Relaxed structures: I-42d CdGeAs2(100) on P4/nmm TmOI(001)

2 cells of CdGeAs2(100) on 9 of TmOI(001), with [010] along [100]; the film is strained by +2.6% and −3.0% in the plane and +0.4% along its normal. The learned potential PET-MAD placed the film on the substrate, for up to three pairs of terminations. DFT then relaxed up to 6 Å on each side of the interface, with the rest of the substrate held and the rest of the film rigid, and the same atoms of each slab alone.

The interface (64 As, 32 Cd, 32 Ge, 36 I, 36 O and 36 Tm atoms), relaxed in r2SCAN+rVV10:
236
Lattice="11.5582 0 0 0 11.5582 0 0 0 56" pbc="T T F"
I 1.925 3.851 7.105
I 5.778 3.851 7.105
I 9.631 3.851 7.105
I 1.925 7.704 7.105
I 5.778 7.704 7.105
I 9.631 7.704 7.105
I 1.925 11.557 7.105
I 5.778 11.557 7.105
I 9.631 11.557 7.105
Tm 0.001 1.924 9.025
Tm 3.854 1.924 9.025
Tm 7.706 1.924 9.025
Tm 0.001 5.777 9.025
Tm 3.854 5.777 9.025
Tm 7.706 5.777 9.025
Tm 0.001 9.63 9.025
Tm 3.854 9.63 9.025
Tm 7.706 9.63 9.025
O 1.927 1.925 10.14
O 5.78 1.925 10.14
O 9.633 1.925 10.14
O 0.001 3.851 10.14
O 3.854 3.851 10.14
O 7.707 3.851 10.14
O 1.927 5.777 10.14
O 5.78 5.777 10.14
O 9.633 5.777 10.14
O 0.001 7.704 10.14
O 3.854 7.704 10.14
O 7.707 7.704 10.14
O 1.927 9.63 10.14
O 5.78 9.63 10.14
O 9.633 9.63 10.14
O 0.001 11.557 10.14
O 3.854 11.557 10.14
O 7.707 11.557 10.14
Tm 1.926 0 11.252
Tm 5.779 0 11.252
Tm 9.632 0 11.252
Tm 1.926 3.853 11.252
Tm 5.779 3.853 11.252
Tm 9.632 3.853 11.252
Tm 1.926 7.705 11.252
Tm 5.779 7.705 11.252
Tm 9.632 7.705 11.252
I 0 1.926 13.145
I 3.853 1.926 13.145
I 7.705 1.926 13.145
I 0 5.779 13.145
I 3.853 5.779 13.145
I 7.705 5.779 13.145
I 0 9.632 13.145
I 3.853 9.632 13.145
I 7.705 9.632 13.145
I 1.926 0 16.382
I 5.779 0 16.382
I 9.632 0 16.382
I 1.926 3.853 16.382
I 5.779 3.853 16.382
I 9.632 3.853 16.382
I 1.926 7.705 16.382
I 5.779 7.705 16.382
I 9.632 7.705 16.382
Tm 0 1.926 18.273
Tm 3.853 1.93 18.278
Tm 7.705 1.929 18.273
Tm 0 5.78 18.279
Tm 3.854 5.781 18.287
Tm 7.705 5.781 18.283
Tm 3.853 9.634 18.279
Tm 7.708 9.633 18.275
Tm 11.555 9.634 18.276
O 0 0 19.336
O 3.853 0.004 19.336
O 7.706 0.002 19.326
O 1.927 1.927 19.334
O 5.779 1.93 19.334
O 9.632 1.927 19.326
O 0 3.853 19.329
O 3.854 3.856 19.346
O 7.705 3.855 19.338
O 1.927 5.781 19.344
O 9.631 5.781 19.341
O 3.853 7.707 19.345
O 7.707 7.707 19.34
O 11.556 7.706 19.336
O 1.925 9.634 19.334
O 5.781 9.634 19.331
O 9.632 9.632 19.338
O 5.78 5.781 19.352
Tm 1.925 0.003 20.392
Tm 5.785 0.004 20.392
Tm 9.629 0.005 20.392
Tm 1.92 3.848 20.395
Tm 5.784 3.846 20.399
Tm 9.634 3.849 20.392
Tm 1.919 7.713 20.393
Tm 5.786 7.716 20.396
Tm 9.633 7.708 20.399
I 3.853 1.943 22.301
I 7.713 1.92 22.274
I 11.555 1.928 22.271
I 0.002 5.757 22.29
I 3.847 5.794 22.307
I 7.708 5.788 22.32
I 0.006 9.607 22.297
I 3.856 9.646 22.265
I 7.697 9.65 22.284
Cd 3.845 4.69 25.562
Cd 9.614 4.676 25.605
As 5.563 0.454 25.726
As 11.32 0.48 25.783
As 1.992 3.038 25.954
As 7.759 3.031 25.992
Ge 4.153 10.311 25.97
Ge 9.93 10.324 26.011
As 2.542 8.649 26.084
As 8.347 8.639 26.084
As 5.653 6.303 26.338
As 11.424 6.297 26.346
Cd 3.821 1.804 27.492
Cd 9.588 1.809 27.536
Ge 1.073 4.541 27.633
Ge 6.843 4.554 27.647
Cd 0.992 10.363 27.637
Cd 6.765 10.363 27.618
Ge 3.929 7.392 27.727
Ge 9.713 7.391 27.744
As 2.465 5.978 29.022
As 8.243 5.98 29.033
As 5.483 3.118 29.118
As 11.272 3.126 29.123
As 5.205 8.893 29.158
As 10.987 8.892 29.168
As 8.256 0.249 29.269
As 2.49 0.26 29.264
Ge 1.018 1.688 30.628
Ge 6.797 1.688 30.628
Cd 3.914 4.593 30.627
Cd 9.693 4.593 30.627
Cd 1.015 7.425 30.623
Cd 6.794 7.425 30.623
Ge 3.909 10.326 30.628
Ge 9.689 10.326 30.628
As 5.354 0.228 31.944
As 11.133 0.228 31.944
As 2.333 3.122 32.12
As 8.113 3.122 32.12
As 2.593 8.894 32.123
As 8.372 8.894 32.123
As 5.355 6.009 32.307
As 11.134 6.009 32.307
Cd 3.904 1.646 33.616
Cd 9.683 1.646 33.616
Ge 1.02 4.546 33.622
Ge 6.799 4.546 33.622
Ge 3.907 7.467 33.621
Ge 9.686 7.467 33.621
Cd 1.024 10.372 33.621
Cd 6.803 10.372 33.621
As 2.464 6.007 34.938
As 8.243 6.007 34.938
As 5.482 3.115 35.116
As 11.262 3.115 35.116
As 5.223 8.901 35.114
As 11.002 8.901 35.114
As 2.466 0.23 35.3
As 8.245 0.23 35.3
Ge 1.018 1.688 36.615
Ge 6.797 1.688 36.615
Cd 3.914 4.593 36.614
Cd 9.693 4.593 36.614
Cd 1.015 7.425 36.61
Cd 6.794 7.425 36.61
Ge 3.909 10.326 36.615
Ge 9.689 10.326 36.615
As 5.354 0.228 37.931
As 11.133 0.228 37.931
As 2.333 3.122 38.107
As 8.113 3.122 38.107
As 2.593 8.894 38.11
As 8.372 8.894 38.11
As 5.355 6.009 38.294
As 11.134 6.009 38.294
Cd 3.904 1.646 39.603
Cd 9.683 1.646 39.603
Ge 1.02 4.546 39.609
Ge 6.799 4.546 39.609
Ge 3.907 7.467 39.608
Ge 9.686 7.467 39.608
Cd 1.024 10.372 39.608
Cd 6.803 10.372 39.608
As 2.464 6.007 40.925
As 8.243 6.007 40.925
As 5.482 3.115 41.103
As 11.262 3.115 41.103
As 5.223 8.901 41.1
As 11.002 8.901 41.1
As 2.466 0.23 41.287
As 8.245 0.23 41.287
Ge 1.018 1.688 42.602
Ge 6.797 1.688 42.602
Cd 3.914 4.593 42.601
Cd 9.693 4.593 42.601
Cd 1.015 7.425 42.597
Cd 6.794 7.425 42.597
Ge 3.909 10.326 42.602
Ge 9.689 10.326 42.602
As 5.353 0.202 43.949
As 11.132 0.202 43.949
As 2.354 3.124 44.011
As 8.133 3.124 44.011
As 2.604 8.889 44.14
As 8.383 8.889 44.14
As 5.394 5.976 44.245
As 11.174 5.976 44.245
Ge 1.102 4.532 45.53
Ge 6.881 4.532 45.53
Cd 3.799 1.599 45.58
Cd 9.578 1.599 45.58
Ge 3.972 7.424 45.625
Ge 9.751 7.424 45.625
Cd 0.82 10.174 45.683
Cd 6.599 10.174 45.683
As 0.028 2.811 46.975
As 5.807 2.811 46.975
As 2.775 5.668 46.954
As 8.554 5.668 46.954
As 1.705 0.934 47.095
As 7.484 0.934 47.095
As 4.856 8.977 47.285
As 10.635 8.977 47.285
Cd 0.975 7.362 47.524
Cd 6.754 7.362 47.524
Ge 1.578 2.503 48.865
Ge 7.357 2.503 48.865

The strained slab of I-42d CdGeAs2(100) alone (64 As, 32 Cd and 32 Ge atoms), relaxed in r2SCAN+rVV10:
128
Lattice="11.5582 0 0 0 11.5582 0 0 0 38.4" pbc="T T F"
Ge 4.679 9.371 7.044
Ge 10.468 9.362 7.049
Cd 3.845 4.693 8.261
Cd 9.624 4.693 8.26
As 1.954 3.066 8.512
As 7.733 3.065 8.512
As 4.539 11.092 8.662
As 10.318 11.091 8.66
As 2.908 9.207 8.792
As 8.687 9.204 8.789
As 5.654 6.365 8.858
As 11.432 6.364 8.858
Cd 3.693 1.891 10.148
Cd 9.473 1.891 10.148
Ge 1.083 4.618 10.189
Ge 6.862 4.618 10.188
Cd 0.877 10.451 10.208
Cd 6.658 10.45 10.207
Ge 3.978 7.507 10.278
Ge 9.756 7.505 10.278
As 2.502 6.057 11.565
As 8.281 6.056 11.565
As 5.497 3.146 11.662
As 11.276 3.146 11.662
As 2.45 0.27 11.85
As 8.229 0.27 11.85
As 5.236 8.913 11.781
As 11.014 8.912 11.782
Ge 1.009 1.702 13.205
Ge 6.788 1.702 13.205
Cd 3.905 4.606 13.204
Cd 9.685 4.606 13.204
Cd 1.006 7.439 13.2
Cd 6.785 7.439 13.2
Ge 3.901 10.339 13.205
Ge 9.68 10.339 13.205
As 5.345 0.242 14.521
As 11.124 0.242 14.521
As 2.325 3.136 14.697
As 8.104 3.136 14.697
As 2.585 8.908 14.7
As 8.364 8.908 14.7
As 5.347 6.023 14.884
As 11.126 6.023 14.884
Cd 3.896 1.659 16.193
Cd 9.675 1.659 16.193
Ge 1.012 4.56 16.199
Ge 6.791 4.56 16.199
Ge 3.899 7.481 16.198
Ge 9.678 7.481 16.198
Cd 1.016 10.386 16.198
Cd 6.795 10.386 16.198
As 2.456 6.021 17.515
As 8.235 6.021 17.515
As 5.474 3.129 17.693
As 11.253 3.129 17.693
As 5.215 8.915 17.69
As 10.994 8.915 17.69
As 2.457 0.244 17.877
As 8.236 0.244 17.877
Ge 1.009 1.702 19.192
Ge 6.788 1.702 19.192
Cd 3.905 4.606 19.191
Cd 9.685 4.606 19.191
Cd 1.006 7.439 19.187
Cd 6.785 7.439 19.187
Ge 3.901 10.339 19.192
Ge 9.68 10.339 19.192
As 5.345 0.242 20.508
As 11.124 0.242 20.508
As 2.325 3.136 20.684
As 8.104 3.136 20.684
As 2.585 8.908 20.687
As 8.364 8.908 20.687
As 5.347 6.023 20.871
As 11.126 6.023 20.871
Cd 3.896 1.659 22.18
Cd 9.675 1.659 22.18
Ge 1.012 4.56 22.186
Ge 6.791 4.56 22.186
Ge 3.899 7.481 22.185
Ge 9.678 7.481 22.185
Cd 1.016 10.386 22.185
Cd 6.795 10.386 22.185
As 2.456 6.021 23.502
As 8.235 6.021 23.502
As 5.474 3.129 23.68
As 11.253 3.129 23.68
As 5.215 8.915 23.677
As 10.994 8.915 23.677
As 2.457 0.244 23.864
As 8.236 0.244 23.864
Ge 1.009 1.702 25.179
Ge 6.788 1.702 25.179
Cd 3.905 4.606 25.178
Cd 9.685 4.606 25.178
Cd 1.006 7.439 25.174
Cd 6.785 7.439 25.174
Ge 3.901 10.339 25.179
Ge 9.68 10.339 25.179
As 5.344 0.215 26.526
As 11.123 0.215 26.526
As 2.345 3.137 26.588
As 8.124 3.137 26.588
As 2.595 8.903 26.717
As 8.374 8.903 26.717
As 5.386 5.99 26.822
As 11.165 5.99 26.822
Ge 1.094 4.545 28.107
Ge 6.873 4.545 28.107
Cd 3.79 1.613 28.157
Cd 9.569 1.613 28.157
Ge 3.963 7.438 28.202
Ge 9.742 7.438 28.202
Cd 0.811 10.188 28.26
Cd 6.59 10.188 28.26
As 2.767 5.681 29.531
As 8.546 5.681 29.531
As 0.019 2.825 29.552
As 5.798 2.825 29.552
As 1.696 0.948 29.672
As 7.476 0.948 29.672
As 4.847 8.991 29.862
As 10.627 8.991 29.862
Cd 0.967 7.375 30.101
Cd 6.746 7.375 30.101
Ge 1.57 2.517 31.442
Ge 7.349 2.517 31.442

The interface (64 As, 32 Cd, 32 Ge, 36 I, 36 O and 36 Tm atoms), relaxed in r2SCAN+rVV10:
236
Lattice="11.5582 0 0 0 11.5582 0 0 0 56" pbc="T T F"
I 1.925 3.851 6.773
I 5.778 3.851 6.773
I 9.631 3.851 6.773
I 1.925 7.704 6.773
I 5.778 7.704 6.773
I 9.631 7.704 6.773
I 1.925 11.557 6.773
I 5.778 11.557 6.773
I 9.631 11.557 6.773
Tm 0.001 1.924 8.693
Tm 3.854 1.924 8.693
Tm 7.706 1.924 8.693
Tm 0.001 5.777 8.693
Tm 3.854 5.777 8.693
Tm 7.706 5.777 8.693
Tm 0.001 9.63 8.693
Tm 3.854 9.63 8.693
Tm 7.706 9.63 8.693
O 1.927 1.925 9.808
O 5.78 1.925 9.808
O 9.633 1.925 9.808
O 0.001 3.851 9.808
O 3.854 3.851 9.808
O 7.707 3.851 9.808
O 1.927 5.777 9.808
O 5.78 5.777 9.808
O 9.633 5.777 9.808
O 0.001 7.704 9.808
O 3.854 7.704 9.808
O 7.707 7.704 9.808
O 1.927 9.63 9.808
O 5.78 9.63 9.808
O 9.633 9.63 9.808
O 0.001 11.557 9.808
O 3.854 11.557 9.808
O 7.707 11.557 9.808
Tm 1.926 0 10.92
Tm 5.779 0 10.92
Tm 9.632 0 10.92
Tm 1.926 3.853 10.92
Tm 5.779 3.853 10.92
Tm 9.632 3.853 10.92
Tm 1.926 7.705 10.92
Tm 5.779 7.705 10.92
Tm 9.632 7.705 10.92
I 0 1.926 12.813
I 3.853 1.926 12.813
I 7.705 1.926 12.813
I 0 5.779 12.813
I 3.853 5.779 12.813
I 7.705 5.779 12.813
I 0 9.632 12.813
I 3.853 9.632 12.813
I 7.705 9.632 12.813
I 1.926 0 16.05
I 5.779 0 16.05
I 9.632 0 16.05
I 1.926 3.853 16.05
I 5.779 3.853 16.05
I 9.632 3.853 16.05
I 1.926 7.705 16.05
I 5.779 7.705 16.05
I 9.632 7.705 16.05
Tm 3.851 1.924 17.942
Tm 7.71 1.923 17.947
Tm 3.855 5.776 17.938
Tm 7.707 5.776 17.945
Tm 11.555 5.778 17.942
Tm 3.853 9.63 17.945
Tm 7.708 9.628 17.949
Tm 0 1.923 17.95
Tm 11.557 9.633 17.951
O 0 -0.001 19.017
O 1.925 1.925 19.008
O 5.78 1.924 18.993
O 9.634 1.924 19.012
O 3.853 3.85 18.998
O 7.708 3.849 19.006
O 11.556 3.85 19.003
O 1.926 5.777 18.985
O 5.782 5.775 18.999
O 9.63 5.776 19.004
O 3.855 7.704 18.994
O 7.708 7.702 19.008
O 11.556 7.707 19
O 1.926 9.633 19.008
O 5.782 9.628 19.006
O 9.633 9.63 19.018
O 3.852 11.556 19
O 7.71 11.553 19.004
Tm 1.93 0 20.065
Tm 5.78 0.002 20.056
Tm 9.63 0 20.071
Tm 5.779 3.849 20.057
Tm 1.927 3.858 20.057
Tm 9.633 3.853 20.067
Tm 1.928 7.697 20.052
Tm 5.779 7.698 20.058
Tm 9.634 7.698 20.067
I 3.873 1.913 21.938
I 7.693 1.89 21.94
I 0.018 5.799 21.919
I 3.837 5.789 21.915
I 3.866 9.631 21.949
I 0.003 1.95 21.986
I 7.702 5.761 21.969
I 0.009 9.641 21.991
I 7.708 9.609 21.982
As 2.842 3.539 25.259
As 8.652 3.523 25.28
As 4.743 5.173 25.507
As 10.502 5.186 25.525
Cd 3.509 1.623 26.91
Cd 9.307 1.61 26.933
Ge 1.021 4.213 26.874
Ge 6.8 4.195 26.872
Ge 3.465 6.902 26.878
Ge 9.229 6.899 26.896
Cd 1.623 8.867 27.006
Cd 7.42 8.881 26.983
As 5.111 8.29 28.112
As 10.88 8.277 28.128
As 5.644 2.446 28.16
As 11.435 2.461 28.169
As 2.467 11.145 28.27
As 8.247 11.142 28.278
As 2.345 5.46 28.457
As 8.105 5.452 28.464
Ge 1.067 1.034 29.72
Ge 6.843 1.035 29.72
Cd 4.045 3.898 29.696
Cd 9.82 3.903 29.697
Ge 3.955 9.77 29.691
Ge 9.733 9.768 29.697
Cd 0.835 7.017 29.826
Cd 6.604 7.027 29.824
As 5.384 11.185 31.044
As 11.163 11.185 31.044
As 2.364 2.521 31.22
As 8.143 2.521 31.22
As 2.623 8.293 31.223
As 8.402 8.293 31.223
As 5.385 5.408 31.406
As 11.164 5.408 31.406
Cd 3.935 1.044 32.716
Cd 9.714 1.044 32.716
Ge 1.05 3.945 32.722
Ge 6.829 3.945 32.722
Ge 3.937 6.866 32.721
Ge 9.716 6.866 32.721
Cd 1.054 9.77 32.721
Cd 6.833 9.77 32.721
As 2.494 5.406 34.038
As 8.273 5.406 34.038
As 5.513 2.514 34.216
As 11.292 2.514 34.216
As 5.253 8.3 34.213
As 11.032 8.3 34.213
As 2.496 11.187 34.4
As 8.275 11.187 34.4
Ge 1.048 1.087 35.715
Ge 6.827 1.087 35.715
Cd 3.944 3.991 35.714
Cd 9.723 3.991 35.714
Cd 1.045 6.823 35.71
Cd 6.824 6.823 35.71
Ge 3.94 9.724 35.715
Ge 9.719 9.724 35.715
As 5.384 11.185 37.031
As 11.163 11.185 37.031
As 2.364 2.521 37.207
As 8.143 2.521 37.207
As 2.623 8.293 37.21
As 8.402 8.293 37.21
As 5.385 5.408 37.394
As 11.164 5.408 37.394
Cd 3.935 1.044 38.703
Cd 9.714 1.044 38.703
Ge 1.05 3.945 38.709
Ge 6.829 3.945 38.709
Ge 3.937 6.866 38.708
Ge 9.716 6.866 38.708
Cd 1.054 9.77 38.708
Cd 6.833 9.77 38.708
As 2.494 5.406 40.025
As 8.273 5.406 40.025
As 5.513 2.514 40.203
As 11.292 2.514 40.203
As 5.253 8.3 40.2
As 11.032 8.3 40.2
As 2.496 11.187 40.387
As 8.275 11.187 40.387
Ge 1.048 1.087 41.702
Ge 6.827 1.087 41.702
Cd 3.944 3.991 41.701
Cd 9.723 3.991 41.701
Cd 1.045 6.823 41.697
Cd 6.824 6.823 41.697
Ge 3.94 9.724 41.702
Ge 9.719 9.724 41.702
As 5.384 11.185 43.018
As 11.163 11.185 43.018
As 2.364 2.521 43.194
As 8.143 2.521 43.194
As 2.623 8.293 43.197
As 8.402 8.293 43.197
As 5.385 5.408 43.381
As 11.164 5.408 43.381
Cd 4.101 1.187 44.597
Cd 9.88 1.187 44.597
Ge 1.018 3.967 44.739
Ge 6.797 3.967 44.739
Ge 3.913 6.815 44.709
Ge 9.692 6.815 44.709
Cd 0.925 9.641 44.717
Cd 6.704 9.641 44.717
As 2.636 11.179 45.986
As 8.415 11.179 45.986
As 2.51 5.348 46.143
As 8.289 5.348 46.143
As 5.657 2.444 46.287
As 11.436 2.444 46.287
As 5.092 8.225 46.286
As 10.871 8.225 46.286
Cd 3.345 3.062 47.361
Cd 9.124 3.062 47.361
Cd 1.454 7.382 47.492
Cd 7.233 7.382 47.492
Ge 1.538 1.084 47.559
Ge 7.317 1.084 47.559
Ge 3.965 9.979 47.61
Ge 9.744 9.979 47.61
As 0.276 10.956 48.973
As 6.055 10.956 48.973
As 2.109 9.276 49.193
As 7.888 9.276 49.193

The strained slab of I-42d CdGeAs2(100) alone (64 As, 32 Cd and 32 Ge atoms), relaxed in r2SCAN+rVV10:
128
Lattice="11.5582 0 0 0 11.5582 0 0 0 38.4" pbc="T T F"
As 2.856 3.521 7.229
As 8.633 3.521 7.228
As 4.711 5.188 7.458
As 10.491 5.185 7.458
Ge 1.013 4.206 8.822
Ge 6.791 4.205 8.821
Cd 3.514 1.636 8.919
Cd 9.292 1.637 8.919
Ge 3.457 6.902 8.866
Ge 9.236 6.9 8.866
Cd 1.641 8.877 9.024
Cd 7.42 8.876 9.025
As 5.652 2.466 10.148
As 11.431 2.467 10.147
As 5.107 8.272 10.12
As 10.885 8.272 10.12
As 2.473 11.156 10.271
As 8.252 11.155 10.27
As 2.333 5.443 10.421
As 8.111 5.441 10.421
Ge 1.063 1.046 11.709
Ge 6.843 1.045 11.709
Cd 4.043 3.908 11.684
Cd 9.822 3.908 11.684
Ge 3.959 9.772 11.685
Ge 9.738 9.772 11.685
Cd 0.85 7.007 11.811
Cd 6.629 7.007 11.811
As 5.379 11.198 13.035
As 11.158 11.198 13.035
As 2.358 2.534 13.21
As 8.137 2.534 13.21
As 2.618 8.306 13.213
As 8.397 8.306 13.213
As 5.38 5.421 13.397
As 11.159 5.421 13.397
Cd 3.929 1.058 14.707
Cd 9.708 1.058 14.707
Ge 1.045 3.959 14.712
Ge 6.824 3.959 14.712
Ge 3.932 6.88 14.711
Ge 9.711 6.88 14.711
Cd 1.049 9.784 14.711
Cd 6.828 9.784 14.711
As 2.489 5.419 16.028
As 8.268 5.419 16.028
As 5.507 2.527 16.206
As 11.286 2.527 16.206
As 5.248 8.313 16.204
As 11.027 8.313 16.204
As 2.49 11.2 16.39
As 8.27 11.2 16.39
Ge 1.042 1.101 17.705
Ge 6.822 1.101 17.705
Cd 3.939 4.005 17.704
Cd 9.718 4.005 17.704
Cd 1.04 6.837 17.7
Cd 6.819 6.837 17.7
Ge 3.934 9.738 17.705
Ge 9.713 9.738 17.705
As 5.379 11.198 19.022
As 11.158 11.198 19.022
As 2.358 2.534 19.197
As 8.137 2.534 19.197
As 2.618 8.306 19.2
As 8.397 8.306 19.2
As 5.38 5.421 19.384
As 11.159 5.421 19.384
Cd 3.929 1.058 20.694
Cd 9.708 1.058 20.694
Ge 1.045 3.959 20.699
Ge 6.824 3.959 20.699
Ge 3.932 6.88 20.698
Ge 9.711 6.88 20.698
Cd 1.049 9.784 20.698
Cd 6.828 9.784 20.698
As 2.489 5.419 22.015
As 8.268 5.419 22.015
As 5.507 2.527 22.194
As 11.286 2.527 22.194
As 5.248 8.313 22.191
As 11.027 8.313 22.191
As 2.49 11.2 22.377
As 8.27 11.2 22.377
Ge 1.042 1.101 23.692
Ge 6.822 1.101 23.692
Cd 3.939 4.005 23.692
Cd 9.718 4.005 23.692
Cd 1.04 6.837 23.687
Cd 6.819 6.837 23.687
Ge 3.934 9.738 23.692
Ge 9.713 9.738 23.692
As 5.379 11.198 25.009
As 11.158 11.198 25.009
As 2.358 2.534 25.184
As 8.137 2.534 25.184
As 2.618 8.306 25.187
As 8.397 8.306 25.187
As 5.38 5.421 25.371
As 11.159 5.421 25.371
Cd 4.096 1.201 26.588
Cd 9.875 1.201 26.588
Ge 1.012 3.98 26.73
Ge 6.792 3.98 26.73
Ge 3.908 6.829 26.699
Ge 9.687 6.829 26.699
Cd 0.92 9.654 26.707
Cd 6.699 9.654 26.707
As 2.631 11.192 27.976
As 8.41 11.192 27.976
As 2.505 5.362 28.133
As 8.284 5.362 28.133
As 5.652 2.458 28.277
As 11.431 2.458 28.277
As 5.087 8.239 28.276
As 10.866 8.239 28.276
Cd 3.34 3.076 29.352
Cd 9.119 3.076 29.352
Ge 1.532 1.097 29.549
Ge 7.312 1.097 29.549
Cd 1.449 7.395 29.482
Cd 7.228 7.395 29.482
Ge 3.96 9.993 29.601
Ge 9.739 9.993 29.601
As 0.271 10.97 30.963
As 6.05 10.97 30.963
As 2.104 9.289 31.183
As 7.883 9.289 31.183
